Relaxed point defects in SrO2Cs2 (R-3m)

Each is one defect in a periodic cell, named by the atoms that it adds and removes. Nearby atoms may have rearranged, and its site needn't be the most stable one. Unless it was free, the lattice is the bulk crystal's, which may come from another functional.

One O vacancy (Cs20O19Sr10, charge +1, atomic moments summing to 0.2 μB), relaxed in r2SCAN+rVV10:
49
Lattice="-9.536 3.3034 0 -3.8144 -4.4045 -9.8657 -5.7216 -5.5056 9.8657" pbc="T T T"
O -11.438 -2.209 -8.468
Cs -13.336 -3.294 -6.763
Cs -9.53 -3.285 -6.787
Cs -5.712 -3.297 -6.778
Cs -11.441 -0.016 -6.786
Cs -15.281 -4.4 -3.1
Cs -11.426 -4.404 -3.101
Cs -7.629 -4.424 -3.089
Cs -13.352 -1.104 -3.056
Cs -9.53 -1.122 -3.112
Cs -5.705 -1.085 -3.099
O -17.151 -5.503 -1.41
O -13.349 -5.514 -1.424
O -9.537 -5.495 -1.412
O -5.7 -5.493 -1.354
O -11.46 -2.19 -1.36
O -7.644 -2.19 -1.425
O -3.818 -2.23 -1.359
O -9.526 1.093 -1.421
O -5.725 1.09 -1.406
Sr -13.355 -3.472 -0.093
Sr -5.868 -3.218 -0.093
Sr -11.304 0.085 -0.086
Sr -9.51 -9.88 -0.002
Sr -15.265 -6.635 0.002
Sr -11.428 -6.637 -0.002
Sr -7.622 -6.602 -0.004
Sr -9.58 -3.302 -0.001
Sr -7.611 0.027 0.001
Sr -3.809 -0.009 0
O -13.343 -7.714 1.411
O -9.529 -7.712 1.406
O -15.225 -4.371 1.42
O -11.477 -4.365 1.418
O -7.588 -4.386 1.421
O -9.586 -1.092 1.416
O -5.715 -1.141 1.417
O -1.917 -1.146 1.422
Cs -13.355 -5.525 3.096
Cs -9.542 -5.518 3.065
Cs -5.777 -5.535 3.084
Cs -11.395 -2.226 3.089
Cs -7.633 -2.189 3.096
Cs -3.808 -2.14 3.081
Cs -7.647 -6.594 6.781
Cs -13.354 -3.304 6.775
Cs -9.53 -3.303 6.786
Cs -5.731 -3.309 6.784
O -7.619 -4.414 8.468

One Sr vacancy (Cs20O20Sr9, charge -1, atomic moments summing to 0.9 μB), loosely relaxed in r2SCAN+rVV10:
49
Lattice="-9.536 3.3034 0 -3.8144 -4.4045 -9.8657 -5.7216 -5.5056 9.8657" pbc="T T T"
O -11.13 -2.384 -8.32
Cs -5.618 -3.335 -6.942
Cs -13.337 -3.247 -6.932
Cs -11.473 -0.048 -6.912
Cs -9.37 -3.382 -6.729
Cs -15.157 -4.314 -3.161
Cs -9.536 -1.243 -3.171
Cs -11.418 -4.472 -3.1
Cs -7.603 -4.459 -3.094
Cs -13.293 -1.057 -3.101
Cs -5.732 -1.082 -3.088
Cs -1.876 -1.068 -2.961
O -16.86 -5.329 -1.535
O -9.571 0.738 -1.54
O -13.32 -5.474 -1.411
O -9.51 -5.496 -1.414
O -5.679 -5.454 -1.432
O -11.469 -2.265 -1.436
O -7.608 -2.255 -1.438
O -3.825 -2.195 -1.432
O -5.782 1.082 -1.411
Sr -15.236 -6.613 -0.003
Sr -11.44 -6.601 -0.004
Sr -7.607 -6.588 0.004
Sr -13.354 -3.31 -0.007
Sr -9.534 -3.307 -0.007
Sr -5.72 -3.308 0.003
Sr -11.461 -0.027 -0.019
Sr -7.632 -0.015 -0.002
Sr -3.836 -0.001 -0.006
O -13.291 -7.697 1.403
O -15.249 -4.423 1.425
O -11.46 -4.359 1.427
O -7.605 -4.353 1.429
O -13.387 -1.158 1.42
O -9.562 -1.121 1.406
O -5.75 -1.141 1.4
O -9.496 -7.353 1.531
O -2.21 -1.288 1.525
Cs -5.773 -5.555 3.087
Cs -13.336 -5.531 3.076
Cs -11.47 -2.158 3.088
Cs -7.648 -2.143 3.088
Cs -9.538 -5.372 3.166
Cs -3.918 -2.3 3.153
Cs -9.703 -3.234 6.718
Cs -5.729 -3.368 6.922
Cs -13.455 -3.278 6.931
O -7.941 -4.232 8.308

One interstitial O atom (Cs20O21Sr10, charge -2), relaxed in r2SCAN+rVV10:
51
Lattice="-9.536 3.3034 0 -3.8144 -4.4045 -9.8657 -5.7216 -5.5056 9.8657" pbc="T T T"
O -11.465 -2.269 -8.502
Cs -13.325 -3.29 -6.804
Cs -9.536 -3.275 -6.809
Cs -5.709 -3.287 -6.708
Cs -11.458 0.01 -6.71
O -3.808 -2.203 -4.943
Cs -13.327 -1.078 -3.192
Cs -5.696 -1.115 -3.175
Cs -15.282 -4.378 -3.098
Cs -11.437 -4.383 -3.085
Cs -7.621 -4.39 -3.087
Cs -9.519 -1.124 -3.088
O -13.369 -5.472 -1.475
O -17.178 -5.513 -1.449
O -9.555 -5.503 -1.424
O -5.791 -5.513 -1.43
O -7.656 -2.272 -1.381
O -11.352 -2.235 -1.398
O -9.455 1.023 -1.417
O -5.692 1.166 -1.385
O -3.795 -2.197 -1.324
Sr -15.274 -6.581 -0.002
Sr -11.458 -6.602 0.028
Sr -7.639 -6.602 0.014
Sr -13.357 -3.284 -0.037
Sr -9.521 -3.327 0.016
Sr -5.703 -3.31 -0.033
Sr -11.42 -0.005 -0.045
Sr -7.603 -0.028 -0.016
Sr -3.791 0.004 -0.02
Sr -0.013 -0.009 0
O -9.546 -7.717 1.303
O -13.423 -7.635 1.397
O -11.526 -4.374 1.38
O -7.549 -4.399 1.412
O -15.222 -4.337 1.361
O -1.864 -1.17 1.371
O -13.322 -1.108 1.405
O -5.698 -1.095 1.431
O -9.509 -1.14 1.454
Cs -3.773 -2.201 3.041
Cs -13.359 -5.487 3.065
Cs -5.721 -5.522 3.07
Cs -11.44 -2.225 3.069
Cs -7.596 -2.231 3.077
Cs -9.55 -5.531 3.171
Cs -7.63 -6.622 6.689
Cs -13.343 -3.333 6.789
Cs -9.551 -3.323 6.782
Cs -5.754 -3.308 6.805
O -7.664 -4.336 8.476

One interstitial O atom (Cs20O21Sr10, charge -1, atomic moments summing to 0.9 μB), relaxed in r2SCAN+rVV10:
51
Lattice="-9.536 3.3034 0 -3.8144 -4.4045 -9.8657 -5.7216 -5.5056 9.8657" pbc="T T T"
O -11.457 -2.261 -8.492
Cs -13.341 -3.294 -6.793
Cs -9.537 -3.304 -6.804
Cs -5.76 -3.337 -6.784
Cs -11.396 -0.026 -6.786
O -3.81 -2.203 -4.943
Cs -15.255 -4.383 -3.11
Cs -11.444 -4.396 -3.1
Cs -7.618 -4.386 -3.099
Cs -9.531 -1.114 -3.094
Cs -5.762 -1.075 -3.102
Cs -13.338 -1.006 -3.128
O -17.168 -5.496 -1.451
O -13.356 -5.476 -1.459
O -9.537 -5.494 -1.433
O -5.732 -5.501 -1.436
O -7.654 -2.26 -1.381
O -11.406 -2.216 -1.423
O -9.478 1.038 -1.415
O -5.696 1.155 -1.394
O -3.811 -2.184 -1.336
Sr -15.26 -6.598 -0.018
Sr -11.448 -6.609 -0.005
Sr -7.634 -6.611 0.002
Sr -13.348 -3.286 -0.025
Sr -9.531 -3.318 0.008
Sr -5.704 -3.303 -0.018
Sr -11.43 -0.006 -0.018
Sr -7.619 -0.012 -0.007
Sr -3.809 0.007 -0.018
Sr -9.531 3.296 0.003
O -9.531 -7.725 1.316
O -13.402 -7.644 1.397
O -15.221 -4.353 1.362
O -11.472 -4.399 1.401
O -7.611 -4.41 1.414
O -1.877 -1.159 1.367
O -13.338 -1.112 1.418
O -9.519 -1.13 1.442
O -5.712 -1.112 1.43
Cs -9.538 -5.602 3.11
Cs -13.344 -5.494 3.08
Cs -5.725 -5.526 3.073
Cs -11.432 -2.221 3.078
Cs -7.622 -2.228 3.092
Cs -3.788 -2.217 3.06
Cs -7.581 -6.579 6.763
Cs -13.339 -3.308 6.789
Cs -9.536 -3.312 6.776
Cs -5.741 -3.286 6.787
O -7.65 -4.353 8.478

One interstitial Cs atom (Cs21O20Sr10, charge +1), relaxed in r2SCAN+rVV10:
51
Lattice="-9.536 3.3034 0 -3.8144 -4.4045 -9.8657 -5.7216 -5.5056 9.8657" pbc="T T T"
Sr -12.971 -1.327 -9.575
O -11.286 -2.316 -8.256
Cs -5.681 -3.293 -6.759
Cs -11.409 0.032 -6.739
Cs -13.353 -3.337 -6.635
Cs -9.48 -3.311 -6.578
Cs -1.924 -1.538 -3.413
Cs -11.437 -4.49 -2.985
Cs -13.408 -1.155 -2.954
Cs -9.52 -1.191 -2.956
Cs -5.694 -1.072 -3.008
Cs -15.197 -4.371 -2.859
Cs -7.623 -4.325 -2.92
O -17.276 -5.568 -1.369
O -13.225 -5.614 -1.279
O -9.624 -5.581 -1.302
O -5.756 -5.498 -1.259
O -11.47 -2.205 -1.315
O -3.813 -2.096 -1.338
O -5.62 1.049 -1.303
O -9.512 1.148 -1.287
O -7.65 -2.191 -1.238
Sr -11.46 0.079 0.029
Sr -15.084 -6.686 0.059
Sr -7.719 -6.656 0.063
Sr -7.656 -0.079 0.134
Sr -5.821 -3.372 0.158
Sr -13.397 -3.19 0.158
Sr -9.556 -3.198 0.164
Sr -4.14 -0.214 0.279
Sr -11.405 -6.164 0.368
O -9.578 -7.795 1.363
O -13.254 -7.739 1.412
O -1.878 -1.015 1.358
O -15.247 -4.481 1.473
O -7.713 -4.438 1.484
O -13.381 -1.009 1.476
O -9.587 -1.023 1.498
O -5.803 -1.173 1.622
O -11.494 -4.209 1.652
Cs -13.411 -5.488 3.241
Cs -5.786 -5.478 3.224
Cs -3.733 -2.19 3.15
Cs -11.507 -2.075 3.197
Cs -9.464 -5.483 3.323
Cs -7.692 -2.26 3.314
O -7.63 -4.42 5.762
Cs -9.949 -3.139 6.421
Cs -5.331 -3.086 6.371
Cs -13.489 -3.313 6.845
Cs -7.588 -4.318 8.534

One interstitial Sr atom (Cs20O20Sr11, charge +2), relaxed in r2SCAN+rVV10:
51
Lattice="-9.536 3.3034 0 -3.8144 -4.4045 -9.8657 -5.7216 -5.5056 9.8657" pbc="T T T"
O -11.295 -2.256 -8.479
Cs -13.311 -3.316 -6.78
Cs -9.51 -3.338 -6.769
Cs -11.368 -0.031 -6.759
Cs -5.688 -3.382 -6.129
Cs -11.443 -4.289 -3.208
Cs -15.244 -4.375 -3.131
Cs -7.672 -4.412 -3.053
Cs -9.562 -1.08 -3.117
Cs -5.813 -1.129 -3.136
Cs -13.368 -1.106 -3.019
O -13.318 -5.412 -1.456
O -5.77 1.063 -1.456
O -17.044 -5.56 -1.445
O -5.781 -5.523 -1.384
O -9.539 -5.429 -1.438
O -11.452 -2.163 -1.407
O -7.634 -2.19 -1.414
O -3.897 -2.232 -1.414
O -9.498 1.084 -1.435
Sr -11.432 -6.07 -0.154
Sr -4.279 -0.275 -0.119
Sr -15.115 -6.592 -0.017
Sr -7.621 -6.627 0.011
Sr -5.822 -3.404 0.024
Sr -13.405 -3.197 0.008
Sr -9.527 -3.197 0.004
Sr -7.699 -0.091 -0.002
Sr -11.48 0.014 0.019
Sr -11.42 -8.822 0.716
O -15.249 -4.424 1.398
O -7.681 -4.448 1.419
O -11.453 -4.282 1.4
O -5.841 -1.182 1.411
O -13.39 -1.068 1.408
O -9.571 -1.052 1.407
O -9.517 -7.782 1.501
O -13.282 -7.701 1.488
O -1.947 -1.072 1.541
Cs -13.335 -5.463 3.093
Cs -9.549 -5.505 3.087
Cs -5.751 -5.521 3.104
Cs -3.88 -2.252 3.117
Cs -7.687 -2.24 3.121
Cs -11.468 -2.149 3.104
Cs -13.274 -3.338 6.641
Cs -9.525 -3.28 6.744
Cs -7.642 -6.63 6.769
Cs -5.674 -3.291 6.759
O -7.61 -4.387 8.307
Sr -14.748 -2.446 9.713

O in place of one Cs atom (Cs19O21Sr10, charge -1), loosely relaxed in r2SCAN+rVV10:
50
Lattice="-9.536 3.3034 0 -3.8144 -4.4045 -9.8657 -5.7216 -5.5056 9.8657" pbc="T T T"
O -11.424 -2.202 -8.462
Cs -13.341 -3.309 -6.792
Cs -9.521 -3.297 -6.82
Cs -5.731 -3.304 -6.749
Cs -11.459 -0.027 -6.746
Cs -15.221 -4.343 -3.152
Cs -7.573 -4.402 -3.136
Cs -11.473 -4.255 -3.111
Cs -5.603 -1.233 -3.117
Cs -1.933 -1.176 -3.123
Cs -9.571 -1.11 -3.11
O -4.942 -5.067 -2.103
O -13.353 -5.475 -1.458
O -7.559 -2.218 -1.456
O -5.705 1.119 -1.458
O -17.186 -5.512 -1.419
O -9.546 -5.532 -1.423
O -9.507 1.105 -1.443
O -11.221 -2.255 -1.34
O -3.726 -2.005 -1.327
O -5.999 -5.672 -1.213
Sr -5.59 -3.297 -0.165
Sr -13.274 -3.211 -0.167
Sr -11.436 -0.032 -0.127
Sr -15.261 -6.579 -0.022
Sr -11.462 -6.57 -0.033
Sr -9.449 -3.328 -0.016
Sr -7.596 -0.014 -0.045
Sr -3.79 0.058 -0.005
Sr -9.549 3.28 -0.019
Sr -7.743 -6.683 0.058
O -13.321 -1.105 1.302
O -13.35 -7.656 1.422
O -9.572 -7.721 1.447
O -15.302 -4.44 1.425
O -11.432 -4.396 1.391
O -9.473 -1.095 1.417
O -5.694 -1.106 1.383
O -1.873 -1.074 1.436
O -7.632 -4.45 1.457
Cs -5.684 -5.511 3.015
Cs -11.416 -2.183 3.006
Cs -7.564 -2.22 3.046
Cs -3.784 -2.219 3.015
Cs -13.356 -5.46 3.054
Cs -9.548 -5.499 3.102
Cs -13.333 -3.305 6.758
Cs -9.511 -3.298 6.767
Cs -5.724 -3.285 6.761
O -7.609 -4.385 8.429

O in place of one Cs atom (Cs19O21Sr10, charge -3), relaxed in r2SCAN+rVV10:
50
Lattice="-9.536 3.3034 0 -3.8144 -4.4045 -9.8657 -5.7216 -5.5056 9.8657" pbc="T T T"
Sr -3.814 -4.394 -9.814
O -11.381 -2.12 -8.474
Cs -9.519 -3.259 -6.756
Cs -11.44 -0.032 -6.726
Cs -13.361 -3.262 -6.643
Cs -5.721 -3.332 -6.599
O -5.791 -5.542 -5.013
Cs -7.465 -4.417 -3.093
Cs -11.406 -4.325 -3.05
Cs -15.139 -4.229 -3.112
Cs -5.661 -1.197 -3.035
Cs -1.97 -1.191 -3.027
Cs -9.569 -1.129 -3.039
O -17.2 -5.51 -1.394
O -9.516 1.112 -1.421
O -9.541 -5.556 -1.326
O -13.211 -5.53 -1.349
O -11.272 -2.28 -1.319
O -7.57 -2.123 -1.335
O -3.806 -2.076 -1.288
O -5.783 -5.543 -1.165
Sr -13.3 -3.247 -0.063
Sr -15.236 -6.559 0.005
Sr -7.614 -6.631 0.041
Sr -9.452 -3.319 0.04
Sr -5.632 -3.325 -0.037
Sr -11.451 -0.017 -0.016
Sr -7.616 0.028 0.026
Sr -11.405 -6.613 0.06
Sr -3.792 0.03 0.073
O -1.881 -1.099 1.325
O -13.407 -7.65 1.425
O -13.275 -1.177 1.387
O -9.519 -1.15 1.421
O -5.775 -0.978 1.441
O -9.453 -7.708 1.484
O -15.215 -4.422 1.476
O -11.376 -4.441 1.515
O -7.583 -4.395 1.525
Cs -13.321 -5.504 3.105
Cs -9.486 -5.528 3.147
Cs -5.645 -5.511 3.076
Cs -11.386 -2.163 3.09
Cs -7.592 -2.151 3.092
Cs -3.81 -2.198 3.156
Cs -13.336 -3.255 6.796
Cs -9.499 -3.258 6.82
Cs -5.669 -3.251 6.825
O -11.431 -4.351 8.417
O -7.618 -4.391 8.459

O in place of one Cs atom (Cs19O21Sr10, charge -2, atomic moments summing to 0.9 μB), loosely relaxed in r2SCAN+rVV10:
50
Lattice="-9.536 3.3034 0 -3.8144 -4.4045 -9.8657 -5.7216 -5.5056 9.8657" pbc="T T T"
Sr -13.34 -1.116 -9.837
O -11.383 -2.14 -8.459
Cs -13.283 -3.321 -6.752
Cs -5.705 -3.361 -6.702
Cs -9.492 -3.269 -6.749
Cs -11.445 -0.022 -6.721
O -5.609 -5.36 -4.897
Cs -11.416 -4.32 -3.053
Cs -15.122 -4.139 -3.083
Cs -5.646 -1.222 -3.055
Cs -7.583 -4.367 -3.023
Cs -1.976 -1.186 -3.047
Cs -9.591 -1.112 -3.038
O -17.157 -5.489 -1.399
O -13.285 -5.497 -1.378
O -9.515 1.119 -1.416
O -5.693 1.131 -1.431
O -9.548 -5.559 -1.327
O -11.294 -2.283 -1.314
O -7.578 -2.144 -1.337
O -3.797 -2.084 -1.287
O -5.82 -5.543 -1.187
Sr -15.246 -6.566 -0.002
Sr -11.422 -6.598 0.043
Sr -5.635 -3.332 -0.044
Sr -13.313 -3.236 -0.038
Sr -11.456 -0.028 -0.031
Sr -7.6 0.012 0.003
Sr -3.795 0.024 0.042
Sr -7.624 -6.626 0.07
Sr -9.479 -3.32 0.054
O -13.367 -7.664 1.438
O -9.504 -1.153 1.426
O -13.29 -1.144 1.409
O -1.871 -1.109 1.366
O -9.525 -7.72 1.481
O -15.228 -4.435 1.485
O -11.404 -4.43 1.501
O -7.6 -4.406 1.526
O -5.743 -1.019 1.455
Cs -13.319 -5.501 3.124
Cs -9.505 -5.526 3.146
Cs -5.666 -5.523 3.086
Cs -11.393 -2.178 3.096
Cs -7.585 -2.191 3.11
Cs -3.784 -2.205 3.115
Cs -13.309 -3.263 6.805
Cs -9.507 -3.27 6.812
Cs -5.679 -3.274 6.814
O -7.607 -4.394 8.466

O in place of one Sr atom (Cs20O21Sr9, charge -2), loosely relaxed in r2SCAN+rVV10:
50
Lattice="-9.536 3.3034 0 -3.8144 -4.4045 -9.8657 -5.7216 -5.5056 9.8657" pbc="T T T"
O -11.103 -2.39 -8.277
Cs -5.549 -3.379 -6.99
Cs -13.301 -3.261 -6.894
Cs -11.426 -0.084 -6.857
Cs -9.311 -3.394 -6.728
Cs -15.139 -4.226 -3.173
Cs -9.498 -1.264 -3.153
Cs -11.399 -4.515 -3.09
Cs -7.568 -4.452 -3.069
Cs -13.236 -1.055 -3.072
Cs -5.696 -1.077 -3.064
Cs -1.857 -1.116 -2.964
O -16.775 -5.329 -1.572
O -9.556 0.68 -1.515
O -13.286 -5.468 -1.414
O -9.473 -5.517 -1.402
O -5.634 -5.441 -1.414
O -11.438 -2.3 -1.428
O -7.573 -2.279 -1.417
O -3.792 -2.2 -1.404
O -5.794 1.068 -1.405
Sr -7.601 -6.654 0.025
Sr -15.24 -6.626 0.004
Sr -11.377 -6.644 -0.01
Sr -13.32 -3.333 -0.002
Sr -9.502 -3.329 0.018
Sr -5.688 -3.323 0.032
Sr -11.41 -0.007 0.024
Sr -7.609 -0.005 0.026
Sr -3.754 -0.042 0.025
O -13.245 -7.706 1.368
O -15.208 -4.449 1.443
O -11.429 -4.398 1.429
O -13.379 -1.204 1.445
O -9.536 -1.157 1.439
O -5.714 -1.152 1.41
O -7.567 -4.354 1.452
O -9.406 -7.337 1.618
O -2.204 -1.37 1.624
Cs -13.29 -5.571 3.08
Cs -5.761 -5.585 3.104
Cs -11.464 -2.174 3.077
Cs -7.613 -2.154 3.109
Cs -9.503 -5.369 3.207
Cs -3.913 -2.344 3.21
Cs -9.965 -3.093 6.641
Cs -5.678 -3.379 6.924
Cs -13.54 -3.272 7
O -8.181 -4.12 8.029
O -7.154 -4.691 8.96

O in place of one Sr atom (Cs20O21Sr9, charge -4), loosely relaxed in r2SCAN+rVV10:
50
Lattice="-9.536 3.3034 0 -3.8144 -4.4045 -9.8657 -5.7216 -5.5056 9.8657" pbc="T T T"
O -11.116 -2.396 -8.524
Cs -5.693 -3.304 -6.998
Cs -13.339 -3.207 -6.981
Cs -11.559 -0.07 -6.969
Cs -9.455 -3.305 -6.853
O -13.532 -1.119 -5.262
Cs -15.074 -4.199 -3.325
Cs -9.538 -1.269 -3.272
Cs -11.376 -4.442 -3.248
Cs -7.485 -4.446 -3.228
Cs -5.684 -1.159 -3.211
Cs -13.203 -1.058 -2.74
O -16.89 -5.322 -1.763
O -9.618 0.745 -1.665
O -13.283 -5.42 -1.581
O -5.832 1.1 -1.585
O -9.479 -5.547 -1.549
O -11.238 -2.46 -1.454
O -7.547 -2.283 -1.519
O -5.817 -5.497 -1.383
O -3.839 -1.977 -1.405
Sr -7.624 -6.676 -0.12
Sr -15.319 -6.585 -0.148
Sr -11.436 -6.613 -0.123
Sr -9.472 -3.379 -0.077
Sr -13.309 -3.342 -0.108
Sr -7.646 -0.002 -0.123
Sr -3.816 0.059 -0.068
Sr -5.718 -3.278 -0.034
Sr -11.404 0.052 -0.046
O -13.438 -7.553 1.183
O -15.156 -4.372 1.265
O -9.552 -1.236 1.265
O -13.338 -1.148 1.294
O -9.53 -7.275 1.403
O -11.476 -4.385 1.383
O -7.546 -4.346 1.433
O -2.278 -1.304 1.428
O -5.804 -1.119 1.359
Cs -5.735 -5.585 2.972
Cs -13.38 -5.548 2.965
Cs -11.44 -2.165 2.964
Cs -7.675 -2.127 3.02
Cs -9.538 -5.435 3.105
Cs -3.897 -2.257 3.091
Cs -9.727 -3.202 6.616
Cs -7.635 -6.568 6.78
Cs -5.75 -3.379 6.772
Cs -13.512 -3.273 6.794
O -7.951 -4.21 8.178

O in place of one Sr atom (Cs20O21Sr9, charge -1, atomic moments summing to 0.9 μB), loosely relaxed in r2SCAN+rVV10:
50
Lattice="-9.536 3.3034 0 -3.8144 -4.4045 -9.8657 -5.7216 -5.5056 9.8657" pbc="T T T"
O -11.102 -2.399 -8.293
Cs -5.557 -3.378 -6.986
Cs -13.301 -3.263 -6.9
Cs -11.429 -0.084 -6.889
Cs -9.319 -3.392 -6.721
Cs -15.134 -4.24 -3.165
Cs -9.502 -1.261 -3.152
Cs -11.397 -4.496 -3.092
Cs -7.57 -4.451 -3.084
Cs -13.256 -1.068 -3.081
Cs -5.705 -1.084 -3.063
Cs -1.869 -1.121 -2.971
O -16.796 -5.328 -1.56
O -9.575 0.704 -1.509
O -13.288 -5.491 -1.42
O -9.474 -5.513 -1.407
O -5.652 -5.456 -1.412
O -11.439 -2.282 -1.426
O -7.583 -2.273 -1.418
O -3.791 -2.203 -1.418
O -5.769 1.078 -1.412
Sr -15.215 -6.628 0.018
Sr -11.381 -6.588 0.009
Sr -7.583 -6.627 0.016
Sr -13.321 -3.332 -0.005
Sr -9.504 -3.32 0.013
Sr -5.69 -3.323 0.019
Sr -3.804 -0.062 0.03
Sr -11.439 -0.033 0.026
Sr -7.6 -0.021 0.018
O -13.244 -7.714 1.372
O -15.213 -4.443 1.433
O -11.427 -4.404 1.427
O -7.569 -4.364 1.441
O -13.377 -1.202 1.439
O -5.711 -1.152 1.407
O -9.532 -1.146 1.425
O -9.439 -7.319 1.587
O -2.223 -1.357 1.611
Cs -13.31 -5.567 3.081
Cs -5.763 -5.594 3.108
Cs -11.452 -2.171 3.076
Cs -7.622 -2.153 3.106
Cs -9.491 -5.361 3.204
Cs -3.914 -2.359 3.205
Cs -9.901 -3.124 6.65
Cs -5.668 -3.357 6.918
Cs -13.53 -3.268 6.993
O -8.118 -4.141 8.127
O -7.108 -4.711 9.035

O in place of one Sr atom (Cs20O21Sr9, charge -3, atomic moments summing to 0.9 μB), loosely relaxed in r2SCAN+rVV10:
50
Lattice="-9.536 3.3034 0 -3.8144 -4.4045 -9.8657 -5.7216 -5.5056 9.8657" pbc="T T T"
O -11.164 -2.349 -8.41
Cs -5.646 -3.321 -7.385
Cs -11.581 -0.041 -6.95
Cs -13.383 -3.15 -6.949
Cs -9.395 -3.336 -6.83
O -4.991 -4.074 -5.013
Cs -15.07 -4.244 -3.315
Cs -9.401 -1.285 -3.254
Cs -5.674 -1.215 -3.253
Cs -11.333 -4.489 -3.208
Cs -7.477 -4.459 -3.247
Cs -13.066 -1.157 -3.011
O -16.849 -5.316 -1.74
O -9.571 0.723 -1.683
O -13.256 -5.426 -1.556
O -9.516 -5.526 -1.508
O -7.569 -2.265 -1.486
O -3.806 -2.148 -1.487
O -5.804 1.089 -1.529
O -5.651 -5.474 -1.443
O -11.312 -2.363 -1.412
Sr -15.324 -6.593 -0.119
Sr -11.428 -6.579 -0.132
Sr -7.581 -6.62 -0.131
Sr -13.332 -3.35 -0.07
Sr -9.458 -3.351 -0.069
Sr -5.679 -3.301 -0.08
Sr -11.389 -0.005 -0.076
Sr -7.64 0.019 -0.091
Sr -3.851 -0.013 -0.131
O -13.432 -7.587 1.202
O -15.237 -4.413 1.33
O -13.361 -1.186 1.336
O -9.534 -1.153 1.335
O -5.753 -1.108 1.323
O -9.412 -7.274 1.373
O -11.459 -4.391 1.388
O -7.554 -4.324 1.378
O -2.231 -1.388 1.379
Cs -5.756 -5.551 2.991
Cs -13.363 -5.542 2.981
Cs -11.45 -2.159 2.994
Cs -7.626 -2.115 3.015
Cs -9.529 -5.418 3.092
Cs -3.885 -2.26 3.088
Cs -9.705 -3.227 6.642
Cs -7.57 -6.552 6.807
Cs -5.72 -3.408 6.81
Cs -13.456 -3.28 6.791
O -7.935 -4.235 8.223

Cs in place of one O atom (Cs21O19Sr10, charge +3), loosely relaxed in r2SCAN+rVV10:
50
Lattice="-9.536 3.3034 0 -3.8144 -4.4045 -9.8657 -5.7216 -5.5056 9.8657" pbc="T T T"
O -11.427 -2.237 -8.512
Cs -5.654 -3.28 -6.796
Cs -9.538 -3.247 -6.803
Cs -11.438 -0.073 -6.822
Cs -13.326 -3.289 -6.72
Cs -9.624 -1.06 -3.202
Cs -15.267 -4.37 -3.095
Cs -11.42 -4.402 -3.107
Cs -7.671 -4.434 -3.058
Cs -5.709 -1.118 -3.112
Cs -13.379 -1.097 -2.984
O -13.335 -5.755 -1.561
O -9.326 1.246 -1.551
O -7.897 -2.08 -1.528
O -9.556 -5.464 -1.383
O -17.064 -5.446 -1.397
O -5.688 1.008 -1.402
O -5.648 -5.409 -1.184
O -3.803 -2.333 -1.197
O -11.629 -2.148 -1.181
Sr -13.394 -3.897 -0.181
Sr -6.268 -3.036 -0.185
Sr -10.953 0.307 -0.195
Sr -15.242 -6.755 -0.043
Sr -11.398 -6.763 -0.042
Sr -7.574 -6.565 0.029
Sr -18.928 -6.497 -0.044
Sr -9.749 -3.24 0.003
Sr -3.775 -0.076 0.016
Sr -7.566 0.098 -0.046
Cs -13.37 -1.093 0.885
O -13.328 -7.725 1.401
O -9.498 -7.703 1.385
O -11.563 -4.293 1.448
O -5.703 -1.203 1.425
O -9.673 -1.081 1.446
O -7.524 -4.356 1.491
O -15.179 -4.302 1.477
O -1.938 -1.234 1.465
Cs -9.587 -5.535 3.007
Cs -13.358 -5.551 3.133
Cs -7.6 -2.159 3.131
Cs -5.97 -5.646 3.302
Cs -11.227 -2.31 3.291
Cs -3.805 -1.917 3.266
Cs -9.479 -3.436 6.708
Cs -13.23 -3.247 6.696
Cs -7.659 -6.607 6.772
Cs -5.706 -3.31 6.804
O -7.567 -4.489 8.474

Cs in place of one O atom (Cs21O19Sr10, charge +2, atomic moments summing to 0.2 μB), loosely relaxed in r2SCAN+rVV10:
50
Lattice="-9.536 3.3034 0 -3.8144 -4.4045 -9.8657 -5.7216 -5.5056 9.8657" pbc="T T T"
O -11.428 -2.228 -8.527
Cs -9.556 -3.221 -6.81
Cs -5.647 -3.25 -6.787
Cs -11.451 -0.087 -6.825
Cs -13.364 -3.32 -6.736
Cs -9.615 -1.079 -3.209
Cs -7.662 -4.456 -3.052
Cs -15.277 -4.379 -3.131
Cs -11.403 -4.411 -3.107
Cs -5.709 -1.099 -3.116
Cs -13.393 -1.112 -2.971
O -13.311 -5.756 -1.555
O -9.378 1.213 -1.564
O -7.863 -2.089 -1.545
O -17.062 -5.453 -1.38
O -9.545 -5.439 -1.376
O -5.666 1.013 -1.403
O -5.658 -5.401 -1.18
O -3.817 -2.323 -1.215
O -11.611 -2.152 -1.204
Sr -13.392 -3.86 -0.211
Sr -6.223 -3.046 -0.193
Sr -11.007 0.284 -0.193
Sr -15.238 -6.747 -0.051
Sr -11.402 -6.748 -0.057
Sr -18.949 -6.524 -0.061
Sr -7.564 -6.564 0.032
Sr -9.734 -3.238 0.02
Sr -3.785 -0.086 0.024
Sr -7.578 0.091 -0.045
Cs -13.378 -1.114 1.086
O -13.32 -7.722 1.415
O -9.498 -7.715 1.365
O -15.178 -4.344 1.435
O -11.57 -4.328 1.406
O -5.739 -1.171 1.387
O -1.892 -1.198 1.434
O -9.629 -1.052 1.406
O -7.557 -4.33 1.467
Cs -9.602 -5.551 2.996
Cs -13.369 -5.491 3.12
Cs -7.523 -2.174 3.136
Cs -3.8 -1.76 3.318
Cs -6.096 -5.721 3.377
Cs -11.084 -2.366 3.354
Cs -9.474 -3.438 6.713
Cs -13.245 -3.255 6.676
Cs -7.674 -6.59 6.781
Cs -5.702 -3.321 6.796
O -7.596 -4.498 8.485
